Relaxed structures from a DFT study of Ge on N's site at the intrinsic stacking fault on (111) in GaN (F-43m)

They can include metastable forms and reference structures, such as a clean host or a free molecule. Learned potentials proposed many of the starting structures, and made any amorphous part.

A guest at one site (Ga96GeN95, charge -1), relaxed in r2SCAN:
192
Lattice="9.543 -5.5097 0 0 11.0193 0 0 0 20.7713" pbc="T T T"
Ga 6.363 0 0.007
Ga 3.182 5.509 0.007
N 7.948 -2.755 1.933
N 4.756 -2.746 1.936
N 0 0 1.927
N 3.184 0.004 1.933
N 7.955 2.75 1.933
N 1.596 2.755 1.933
N 4.788 2.763 1.936
N 0 5.491 1.936
N 6.36 5.514 1.933
N 1.589 8.259 1.933
N 6.362 0 1.953
N 3.181 5.509 1.953
Ga 6.347 -3.665 2.569
Ga 1.594 -0.92 2.57
Ga 4.767 -0.915 2.6
Ga 7.952 -0.925 2.6
Ga 0 1.839 2.57
Ga 3.197 1.845 2.569
Ga 6.369 1.838 2.6
Ga 1.592 4.584 2.6
Ga 4.777 4.595 2.6
Ga 7.95 4.589 2.57
Ga 0.001 7.328 2.569
Ga 3.175 7.348 2.6
N 6.331 -3.655 4.498
N 1.594 -0.92 4.504
N 4.763 -0.912 4.544
N 7.951 -0.93 4.544
N 0.001 1.839 4.504
N 6.373 1.84 4.544
N 3.213 1.855 4.498
N 1.593 4.58 4.544
N 4.781 4.598 4.544
N 7.951 4.59 4.504
N 0.001 7.309 4.498
N 3.171 7.35 4.544
Ga 7.923 -4.574 5.112
Ga 1.621 0.935 5.112
Ga 0.001 9.148 5.112
Ga 3.17 -1.83 5.201
Ga 6.352 -1.837 5.195
Ga 4.778 0.927 5.195
Ga 7.958 0.908 5.195
Ga 0.001 3.659 5.201
Ga 3.192 3.673 5.195
Ga 6.374 3.68 5.201
Ga 1.586 6.418 5.195
Ga 4.766 6.437 5.195
N 7.896 -4.559 7.018
N 1.648 0.951 7.018
N 0.001 9.117 7.018
N 3.165 -1.827 7.149
N 6.348 -1.836 7.136
N 4.78 0.93 7.136
N 7.959 0.905 7.136
N 0 3.653 7.149
N 3.196 3.674 7.136
N 6.38 3.683 7.149
N 1.585 6.415 7.136
N 4.764 6.439 7.136
Ga 0.001 0 7.51
Ga 7.94 -2.772 7.795
Ga 4.756 -2.746 7.801
Ga 3.174 0.019 7.795
Ga 6.363 0 7.788
Ga 1.604 2.738 7.795
Ga 4.788 2.764 7.801
Ga 7.974 2.752 7.795
Ga 0 5.491 7.801
Ga 3.181 5.509 7.789
Ga 6.37 5.529 7.795
Ga 1.57 8.261 7.795
N 7.881 -2.668 9.744
Ge 0.001 0 9.725
N 3.294 0.018 9.744
N 6.363 -0.001 9.731
N 7.913 2.648 9.744
N 1.663 2.843 9.744
N 3.181 5.51 9.731
N 6.25 5.528 9.744
N 1.631 8.158 9.744
N 4.743 -2.739 9.751
N 4.801 2.771 9.751
N 0 5.476 9.751
Ga 3.146 -1.816 10.388
Ga 6.31 -1.797 10.396
Ga 4.833 0.944 10.396
Ga 7.945 0.852 10.396
Ga 0 3.631 10.388
Ga 3.235 3.713 10.396
Ga 6.398 3.694 10.388
Ga 1.599 6.362 10.396
Ga 4.711 6.454 10.396
Ga 7.746 -4.473 10.483
Ga 1.798 1.038 10.483
Ga 0 8.943 10.483
N 7.89 -4.556 12.437
N 3.172 -1.831 12.352
N 6.347 -1.826 12.354
N 4.789 0.926 12.354
N 7.951 0.899 12.354
N 1.654 0.954 12.437
N 0 3.661 12.352
N 3.197 3.684 12.354
N 6.372 3.678 12.352
N 1.593 6.409 12.354
N 4.754 6.435 12.354
N 0 9.11 12.437
Ga 0 0 12.914
Ga 4.763 -2.75 12.989
Ga 7.94 -2.731 13.019
Ga 3.209 -0.001 13.019
Ga 6.362 0 13.003
Ga 7.939 2.731 13.019
Ga 1.604 2.778 13.019
Ga 4.781 2.759 12.989
Ga 0 5.499 12.989
Ga 3.181 5.509 13.003
Ga 6.335 5.508 13.019
Ga 1.605 8.241 13.019
N 4.774 -2.756 14.946
N 0 0 14.911
N 4.77 2.753 14.946
N 0 5.511 14.946
N 7.951 -2.741 14.967
N 3.195 -0.006 14.967
N 6.363 0 14.954
N 7.941 2.746 14.967
N 1.593 2.769 14.967
N 3.182 5.509 14.954
N 6.349 5.503 14.967
N 1.603 8.255 14.967
Ga 6.363 -3.674 15.588
Ga 1.585 -0.915 15.572
Ga 4.778 -0.924 15.598
Ga 7.955 -0.911 15.598
Ga 0.001 1.829 15.572
Ga 3.181 1.836 15.588
Ga 6.355 1.834 15.597
Ga 1.589 4.599 15.598
Ga 4.766 4.585 15.598
Ga 7.959 4.594 15.572
Ga 0.001 7.347 15.588
Ga 3.19 7.343 15.598
N 6.361 -3.672 17.539
N 1.589 -0.917 17.527
N 4.774 -0.92 17.544
N 7.953 -0.916 17.544
N 0.001 1.834 17.527
N 3.183 1.837 17.539
N 6.36 1.835 17.544
N 1.591 4.594 17.544
N 4.77 4.59 17.544
N 7.955 4.592 17.527
N 0.001 7.344 17.539
N 3.184 7.344 17.544
Ga 7.954 -4.592 18.17
Ga 3.178 -1.835 18.173
Ga 6.363 -1.837 18.183
Ga 1.59 0.917 18.17
Ga 4.772 0.917 18.183
Ga 7.953 0.919 18.183
Ga 0.001 3.668 18.173
Ga 3.181 3.673 18.183
Ga 6.366 3.675 18.173
Ga 1.591 6.428 18.183
Ga 4.773 6.427 18.183
Ga 0.001 9.183 18.17
N 7.952 -4.591 20.117
N 3.177 -1.834 20.118
N 6.359 -1.835 20.128
N 1.592 0.918 20.117
N 4.775 0.92 20.128
N 7.953 0.914 20.128
N 0.001 3.667 20.118
N 3.185 3.674 20.128
N 6.367 3.675 20.118
N 1.591 6.424 20.128
N 4.769 6.429 20.128
N 0.001 9.181 20.117
Ga 4.764 -2.751 20.767
Ga 7.951 -2.755 20.764
Ga 0.001 0 20.757
Ga 3.182 0.001 20.764
Ga 1.593 2.754 20.764
Ga 4.78 2.759 20.767
Ga 7.954 2.753 20.764
Ga 0.001 5.5 20.767
Ga 6.362 5.511 20.764
Ga 1.59 8.263 20.763

A guest at one site (Ga96GeN95, charge -1), relaxed in r2SCAN:
192
Lattice="9.543 -5.5097 0 0 11.0193 0 0 0 20.7713" pbc="T T T"
Ga 4.773 -2.756 -0.001
Ga 7.958 -2.758 0.009
Ga 0.001 0 0.004
Ga 3.181 0 0.004
Ga 6.364 -0.001 -0.001
Ga 1.591 2.754 0.004
Ga 4.767 2.752 0.009
Ga 7.951 2.754 -0.001
Ga 0 5.511 -0.001
Ga 3.182 5.511 -0.001
Ga 6.361 5.509 -0.001
Ga 1.591 8.27 0.009
N 0 0 1.949
N 3.182 0 1.949
N 6.362 0.002 1.946
N 1.591 2.755 1.949
N 7.955 2.754 1.946
N -0.001 5.508 1.946
N 3.183 5.508 1.946
N 6.363 5.512 1.946
N 4.77 8.264 1.946
N 7.953 -2.755 1.953
N 4.772 2.755 1.953
N 1.591 8.264 1.953
Ga 6.36 -3.671 2.592
Ga 1.591 -0.918 2.592
Ga 4.773 -0.919 2.592
Ga 7.95 -0.916 2.592
Ga 0.001 1.836 2.592
Ga 3.182 1.836 2.592
Ga 6.366 1.838 2.592
Ga 1.591 4.592 2.592
Ga 4.775 4.593 2.592
Ga 7.952 4.591 2.592
Ga 0.001 7.343 2.592
Ga 3.182 7.343 2.592
N 6.355 -3.668 4.533
N 9.541 -3.672 4.532
N 4.772 -0.918 4.535
N 7.945 -0.914 4.533
N 3.184 1.838 4.532
N 6.371 1.842 4.533
N 1.591 4.591 4.535
N 4.781 4.596 4.533
N 7.954 4.592 4.535
N 0.002 7.337 4.533
N 3.181 7.337 4.533
N 1.591 10.098 4.532
Ga 7.945 -4.585 5.173
Ga 6.36 -1.835 5.193
Ga 9.534 -1.832 5.173
Ga 1.591 0.918 5.174
Ga 4.781 0.924 5.173
Ga 7.953 0.918 5.192
Ga 3.191 3.678 5.173
Ga 6.366 3.675 5.193
Ga 1.591 6.425 5.193
Ga 4.772 6.428 5.192
Ga 0.002 9.172 5.173
Ga 3.181 9.172 5.173
N 7.934 -4.581 7.106
N 6.363 -1.837 7.136
N 9.526 -1.824 7.106
N 1.592 0.919 7.113
N 4.792 0.928 7.106
N 7.953 0.918 7.133
N 3.2 3.686 7.106
N 6.363 3.673 7.136
N 1.591 6.429 7.136
N 4.772 6.428 7.133
N 0 9.161 7.106
N 3.183 9.161 7.106
Ga 3.211 -0.017 7.719
Ga 1.591 2.789 7.719
Ga 9.515 5.493 7.719
Ga 4.774 -2.756 7.792
Ga 7.957 -2.757 7.792
Ga 6.366 -0.001 7.792
Ga 4.769 2.753 7.792
Ga 7.952 2.753 7.792
Ga 0 5.512 7.792
Ga 3.183 5.512 7.792
Ga 6.36 5.509 7.792
Ga 1.591 8.269 7.792
N 3.238 -0.032 9.624
N 1.591 2.82 9.624
N 9.487 5.477 9.624
N 4.783 -2.759 9.731
N 7.969 -2.764 9.74
N 6.371 -0.007 9.731
N 4.757 2.746 9.74
N 7.943 2.751 9.731
N 0.003 5.521 9.731
N 3.18 5.521 9.731
N 6.354 5.503 9.731
N 1.591 8.283 9.74
Ga 1.591 0.918 10.122
Ga 3.194 -1.82 10.391
Ga 6.376 -1.844 10.387
Ga 4.764 0.899 10.391
Ga 7.953 0.918 10.385
Ga 0.021 3.676 10.391
Ga 3.161 3.676 10.391
Ga 6.35 3.666 10.387
Ga 9.531 3.69 10.391
Ga 1.591 6.443 10.387
Ga 4.772 6.428 10.385
Ga 7.961 6.409 10.391
N 6.393 -1.855 12.335
N 9.506 -1.729 12.338
Ge 1.591 0.918 12.343
N 4.883 0.896 12.338
N 7.953 0.918 12.329
N 9.468 3.587 12.338
N 6.332 3.655 12.335
N 3.218 3.78 12.338
N 4.772 6.428 12.329
N 7.841 6.406 12.339
N 1.591 6.463 12.335
N 3.256 9.097 12.338
Ga 7.99 -2.776 12.969
Ga 6.423 -0.032 12.987
Ga 9.54 0.068 12.987
Ga 4.735 2.733 12.969
Ga 7.895 2.718 12.987
Ga 6.301 5.477 12.987
Ga 3.184 5.578 12.987
Ga 4.83 8.228 12.987
Ga 1.591 8.307 12.969
Ga 3.39 -0.121 13.091
Ga 1.591 2.996 13.091
Ga 9.335 5.389 13.091
N 4.798 -2.765 14.948
N 7.967 -2.763 14.931
N 6.383 -0.018 14.948
N 4.757 2.746 14.931
N 7.926 2.745 14.948
N 0.005 5.537 14.948
N 3.176 5.537 14.948
N 6.34 5.491 14.948
N 1.591 8.281 14.931
N 3.247 -0.039 15.051
N 1.59 2.831 15.051
N 9.477 5.471 15.051
Ga 1.59 -0.909 15.587
Ga 4.822 -0.948 15.642
Ga 7.976 -0.927 15.58
Ga 0.008 1.831 15.587
Ga 3.173 1.832 15.587
Ga 6.343 1.82 15.58
Ga 9.538 1.861 15.58
Ga 1.591 4.649 15.642
Ga 4.748 4.583 15.58
Ga 7.902 4.562 15.642
Ga 6.381 7.33 15.58
Ga 3.186 7.37 15.58
N 7.963 -0.922 17.537
N 6.354 1.829 17.537
N 9.541 1.847 17.537
N 4.761 4.587 17.537
N 6.371 7.339 17.537
N 3.183 7.357 17.537
N 4.797 -0.933 17.583
N -0.001 1.837 17.552
N 3.182 1.837 17.552
N 1.591 4.62 17.583
N 7.927 4.577 17.583
N 1.591 10.1 17.552
Ga 3.184 -1.831 18.187
Ga 6.384 -1.849 18.195
Ga 1.591 0.918 18.183
Ga 4.768 0.913 18.187
Ga 7.953 0.918 18.17
Ga 0.006 3.672 18.187
Ga 3.175 3.672 18.187
Ga 6.341 3.66 18.195
Ga 9.541 3.678 18.187
Ga 4.772 6.428 18.17
Ga 7.956 6.423 18.187
Ga 1.591 6.452 18.194
N 7.953 -4.592 20.137
N 3.182 -1.837 20.137
N 6.371 -1.842 20.141
N 1.591 0.918 20.136
N 4.772 0.918 20.137
N 7.953 0.918 20.123
N 0.001 3.673 20.137
N 3.181 3.673 20.137
N 6.354 3.668 20.141
N 1.591 6.438 20.141
N 4.772 6.428 20.123
N 0 9.183 20.137

A guest at one site (Ga96GeN95, charge -1), relaxed in r2SCAN:
192
Lattice="9.543 -5.5097 0 0 11.0193 0 0 0 20.7713" pbc="T T T"
Ga 4.766 -2.752 0.002
Ga 6.358 0.004 0.002
Ga 7.958 2.757 0.002
Ga -0.001 5.504 0.002
Ga 3.182 5.504 0.002
Ga 6.367 5.514 0.002
N 7.922 -2.737 1.903
N 3.184 -0.001 1.914
N 6.355 0.006 1.946
N 9.542 -0.009 1.946
N 1.591 2.758 1.914
N 4.802 2.773 1.903
N 7.962 2.758 1.946
N 3.183 5.501 1.946
N 6.369 5.516 1.946
N 9.541 5.508 1.914
N 1.591 8.23 1.903
N 4.763 8.268 1.946
Ga 9.512 -3.655 2.523
Ga 3.212 1.855 2.523
Ga 1.591 10.065 2.523
Ga 6.358 -3.666 2.598
Ga 4.765 -0.914 2.602
Ga 7.944 -0.917 2.598
Ga 6.367 1.844 2.598
Ga 1.591 4.583 2.602
Ga 4.78 4.592 2.598
Ga 7.96 4.596 2.602
Ga 0.004 7.339 2.598
Ga 3.178 7.339 2.598
N 9.484 -3.639 4.434
N 3.241 1.871 4.434
N 1.591 10.033 4.434
N 6.357 -3.667 4.539
N 4.768 -0.916 4.548
N 7.945 -0.916 4.539
N 6.367 1.842 4.539
N 1.591 4.587 4.548
N 4.779 4.593 4.539
N 7.957 4.594 4.548
N 0.003 7.339 4.539
N 3.179 7.339 4.539
Ga 1.591 0.919 4.914
Ga 7.958 -4.587 5.2
Ga 3.175 -1.834 5.199
Ga 6.361 -1.835 5.203
Ga 4.767 0.923 5.199
Ga 7.953 0.918 5.19
Ga -0.001 3.667 5.199
Ga 3.182 3.667 5.2
Ga 6.364 3.674 5.203
Ga 1.591 6.426 5.203
Ga 4.772 6.428 5.19
Ga 0.007 9.185 5.2
N 9.491 -1.735 7.149
Ge 1.591 0.918 7.124
N 4.886 0.914 7.149
N 7.953 0.918 7.134
N 9.482 3.577 7.149
N 3.234 3.775 7.149
N 4.772 6.428 7.134
N 7.839 6.423 7.149
N 3.243 9.087 7.149
N 6.382 -1.847 7.154
N 6.343 3.662 7.154
N 1.591 6.45 7.154
Ga 7.977 -2.768 7.803
Ga 6.421 -0.021 7.802
Ga 9.532 0.061 7.802
Ga 4.748 2.742 7.803
Ga 7.905 2.715 7.802
Ga 6.304 5.489 7.802
Ga 3.193 5.571 7.802
Ga 4.819 8.225 7.802
Ga 1.591 8.292 7.803
Ga 3.391 -0.121 7.874
Ga 1.591 2.998 7.874
Ga 9.333 5.389 7.874
N 7.958 -2.758 9.762
N 3.244 -0.036 9.835
N 6.379 -0.006 9.76
N 9.541 0.017 9.76
N 7.939 2.744 9.76
N 1.591 2.828 9.835
N 4.767 2.752 9.762
N 3.184 5.527 9.76
N 6.346 5.504 9.76
N 9.48 5.474 9.835
N 1.591 8.271 9.762
N 4.785 8.254 9.76
Ga 1.591 0.918 10.31
Ga 6.367 -1.839 10.399
Ga 9.528 -1.816 10.425
Ga 4.798 0.921 10.425
Ga 7.953 0.919 10.409
Ga 9.533 3.65 10.425
Ga 3.197 3.694 10.425
Ga 6.358 3.671 10.399
Ga 1.591 6.433 10.399
Ga 4.772 6.428 10.409
Ga 7.927 6.431 10.425
Ga 3.192 9.16 10.425
N 1.591 0.919 12.308
N 7.94 -4.583 12.371
N 6.359 -1.834 12.354
N 9.53 -1.829 12.371
N 4.785 0.927 12.371
N 7.953 0.918 12.358
N 3.195 3.68 12.371
N 6.366 3.675 12.354
N 1.591 6.424 12.354
N 4.772 6.428 12.358
N 0.001 9.168 12.371
N 3.181 9.168 12.371
Ga 4.774 -2.757 12.998
Ga 7.946 -2.75 13.002
Ga 0.007 0.004 12.963
Ga 3.175 0.004 12.963
Ga 6.365 -0.001 12.998
Ga 1.591 2.748 12.963
Ga 4.779 2.759 13.002
Ga 7.951 2.753 12.998
Ga 0 5.513 12.997
Ga 3.182 5.513 12.998
Ga 6.359 5.509 12.998
Ga 1.591 8.256 13.002
N 4.773 -2.756 14.945
N 7.949 -2.752 14.949
N 0.003 0.002 14.923
N 3.179 0.002 14.923
N 6.364 0 14.945
N 1.591 2.752 14.923
N 4.775 2.757 14.949
N 7.952 2.754 14.945
N 0 5.511 14.945
N 3.182 5.511 14.945
N 6.361 5.51 14.945
N 1.591 8.26 14.949
Ga 6.361 -3.673 15.587
Ga 1.591 -0.916 15.571
Ga 4.767 -0.915 15.573
Ga 7.952 -0.917 15.587
Ga 0.002 1.836 15.571
Ga 3.179 1.836 15.571
Ga 6.364 1.837 15.587
Ga 1.591 4.586 15.573
Ga 4.772 4.593 15.587
Ga 7.958 4.595 15.573
Ga -0.001 7.345 15.587
Ga 3.182 7.345 15.587
N 6.359 -3.671 17.533
N 1.591 -0.918 17.519
N 4.767 -0.915 17.52
N 7.95 -0.916 17.533
N 0 1.837 17.519
N 3.181 1.837 17.519
N 6.366 1.838 17.533
N 1.591 4.586 17.52
N 4.775 4.594 17.533
N 7.958 4.595 17.52
N 0 7.343 17.533
N 3.182 7.343 17.533
Ga 7.953 -4.59 18.166
Ga 3.18 -1.837 18.166
Ga 6.354 -1.832 18.17
Ga 9.542 -1.837 18.166
Ga 1.591 0.919 18.162
Ga 4.772 0.92 18.166
Ga 7.953 0.919 18.183
Ga 3.183 3.673 18.166
Ga 6.37 3.678 18.17
Ga 1.591 6.419 18.17
Ga 4.772 6.428 18.183
Ga 0.002 9.182 18.166
N 7.951 -4.587 20.108
N 6.348 -1.828 20.11
N 9.539 -1.836 20.108
N 1.591 0.919 20.105
N 4.774 0.922 20.108
N 7.953 0.919 20.128
N 3.186 3.673 20.108
N 6.377 3.682 20.111
N 1.591 6.411 20.11
N 4.772 6.428 20.128
N 0.002 9.179 20.108
N 3.179 9.179 20.108
Ga 7.938 -2.746 20.745
Ga 3.184 -0.001 20.748
Ga 1.591 2.758 20.748
Ga 4.786 2.764 20.745
Ga 9.541 5.508 20.748
Ga 1.591 8.248 20.745

A guest at one site (Ga96GeN95, charge -1), relaxed in r2SCAN:
192
Lattice="9.543 -5.5097 0 0 11.0193 0 0 0 20.7713" pbc="T T T"
Ga 4.793 -2.767 0.02
Ga 7.959 -2.757 0.012
Ga 0.001 0 0.007
Ga 3.177 -0.005 0.012
Ga 4.752 2.743 0.02
Ga 1.585 2.753 0.012
Ga 7.952 2.761 0.012
Ga 0.001 5.533 0.02
Ga 6.367 5.505 0.012
Ga 1.593 8.27 0.012
N 6.363 0 1.949
N 3.182 5.509 1.949
N 4.781 -2.76 1.967
N 7.954 -2.755 1.963
N 0.001 0 1.961
N 3.181 -0.001 1.963
N 4.764 2.75 1.967
N 1.591 2.755 1.963
N 7.953 2.755 1.963
N 0.001 5.519 1.967
N 6.363 5.509 1.963
N 1.591 8.265 1.963
Ga 6.368 -3.676 2.607
Ga 1.59 -0.918 2.601
Ga 4.774 -0.919 2.596
Ga 7.953 -0.917 2.596
Ga 0.001 1.835 2.601
Ga 3.177 1.833 2.607
Ga 6.361 1.835 2.596
Ga 1.592 4.593 2.596
Ga 4.77 4.591 2.596
Ga 7.954 4.592 2.601
Ga 3.183 7.345 2.596
Ga 0.001 7.352 2.607
N 1.591 -0.918 4.548
N 4.773 -0.917 4.542
N 7.951 -0.918 4.542
N 0.001 1.836 4.548
N 6.364 1.835 4.542
N 1.593 4.591 4.542
N 4.771 4.593 4.542
N 7.953 4.591 4.548
N 3.181 7.344 4.542
N 6.363 -3.674 4.552
N 3.181 1.836 4.552
N 0.001 7.347 4.552
Ga 7.954 -4.592 5.193
Ga 3.184 -1.838 5.184
Ga 6.361 -1.835 5.19
Ga 1.591 0.918 5.193
Ga 4.775 0.919 5.19
Ga 7.953 0.916 5.19
Ga 0.001 3.676 5.184
Ga 3.184 3.675 5.19
Ga 6.36 3.672 5.184
Ga 1.592 6.425 5.19
Ga 4.77 6.428 5.19
Ga 0.001 9.183 5.193
N 7.951 -4.59 7.136
N 3.187 -1.84 7.124
N 6.359 -1.833 7.132
N 1.594 0.92 7.136
N 4.777 0.92 7.132
N 7.952 0.913 7.132
N 0.001 3.679 7.124
N 3.186 3.676 7.132
N 6.357 3.67 7.124
N 1.592 6.422 7.132
N 4.767 6.43 7.132
N 0.001 9.18 7.136
Ga 4.774 -2.756 7.79
Ga 7.953 -2.744 7.773
Ga 0.001 0 7.781
Ga 3.191 -0.005 7.773
Ga 6.363 0 7.792
Ga 7.944 2.749 7.773
Ga 1.591 2.765 7.773
Ga 4.771 2.754 7.79
Ga 0.001 5.511 7.79
Ga 3.182 5.51 7.792
Ga 6.354 5.504 7.773
Ga 1.6 8.259 7.773
N 4.775 -2.757 9.731
N 7.953 -2.733 9.705
N 0.001 0 9.721
N 3.201 -0.011 9.705
N 6.363 0 9.731
N 7.935 2.744 9.705
N 1.591 2.776 9.705
N 4.769 2.753 9.731
N 0.001 5.513 9.731
N 3.182 5.509 9.731
N 6.344 5.499 9.704
N 1.61 8.254 9.705
Ga 7.922 -4.574 10.321
Ga 1.622 0.936 10.321
Ga 0.001 9.147 10.321
Ga 3.183 -1.837 10.384
Ga 6.363 -1.835 10.387
Ga 4.774 0.917 10.387
Ga 7.952 0.918 10.387
Ga 0.001 3.674 10.384
Ga 3.181 3.675 10.387
Ga 6.362 3.672 10.384
Ga 1.593 6.427 10.387
Ga 4.771 6.427 10.387
N 7.893 -4.557 12.231
N 1.652 0.953 12.231
N 0.001 9.113 12.231
N 3.181 -1.836 12.328
N 6.36 -1.833 12.327
N 4.777 0.919 12.327
N 7.951 0.914 12.327
N 0.001 3.672 12.328
N 3.184 3.677 12.327
N 6.363 3.673 12.328
N 1.593 6.424 12.327
N 4.768 6.428 12.327
Ga 0.001 0 12.713
Ga 4.774 -2.756 12.981
Ga 7.956 -2.76 12.986
Ga 3.177 0 12.986
Ga 6.363 0 12.979
Ga 1.589 2.75 12.986
Ga 4.77 2.753 12.981
Ga 7.956 2.759 12.986
Ga 0.001 5.512 12.981
Ga 3.182 5.509 12.979
Ga 6.368 5.51 12.986
Ga 1.588 8.269 12.986
N 4.795 -2.768 14.931
N 7.906 -2.651 14.935
Ge 0.001 0 14.93
N 3.295 -0.011 14.935
N 6.363 0 14.924
N 4.749 2.741 14.931
N 7.887 2.662 14.935
N 1.638 2.858 14.935
N 0.001 5.536 14.931
N 3.182 5.51 14.924
N 6.249 5.498 14.935
N 1.657 8.172 14.935
Ga 6.389 -3.689 15.576
Ga 4.831 -0.946 15.585
Ga 7.947 -0.854 15.585
Ga 3.155 1.821 15.576
Ga 6.309 1.799 15.585
Ga 4.713 4.564 15.585
Ga 1.597 4.656 15.585
Ga 3.235 7.309 15.585
Ga 0.001 7.377 15.576
Ga 1.802 -1.039 15.673
Ga 0.001 2.079 15.673
Ga 7.743 4.47 15.673
N 6.375 -3.68 17.533
N 4.793 -0.935 17.545
N 7.957 -0.892 17.545
N 3.17 1.83 17.534
N 6.338 1.827 17.545
N 1.587 4.618 17.545
N 4.751 4.574 17.545
N 3.207 7.336 17.545
N 0.001 7.36 17.534
N 1.657 -0.956 17.638
N 0.001 1.912 17.638
N 7.888 4.553 17.638
Ga 7.962 -4.597 18.178
Ga 3.23 -1.864 18.236
Ga 6.385 -1.844 18.179
Ga 1.582 0.913 18.179
Ga 4.755 0.902 18.179
Ga 7.948 0.941 18.179
Ga 6.315 3.645 18.236
Ga 0.001 3.728 18.236
Ga 3.159 3.666 18.179
Ga 4.79 6.412 18.179
Ga 1.596 6.451 18.179
Ga 0.001 9.193 18.178
N 7.953 -4.591 20.145
N 6.373 -1.84 20.135
N 1.592 0.918 20.145
N 4.764 0.911 20.135
N 7.951 0.929 20.135
N 3.172 3.669 20.135
N 1.593 6.438 20.135
N 4.78 6.421 20.135
N 0.001 9.182 20.145
N 3.206 -1.851 20.178
N 0.001 3.701 20.178
N 6.339 3.659 20.178
Ga 6.363 0 20.768
Ga 3.182 5.509 20.768
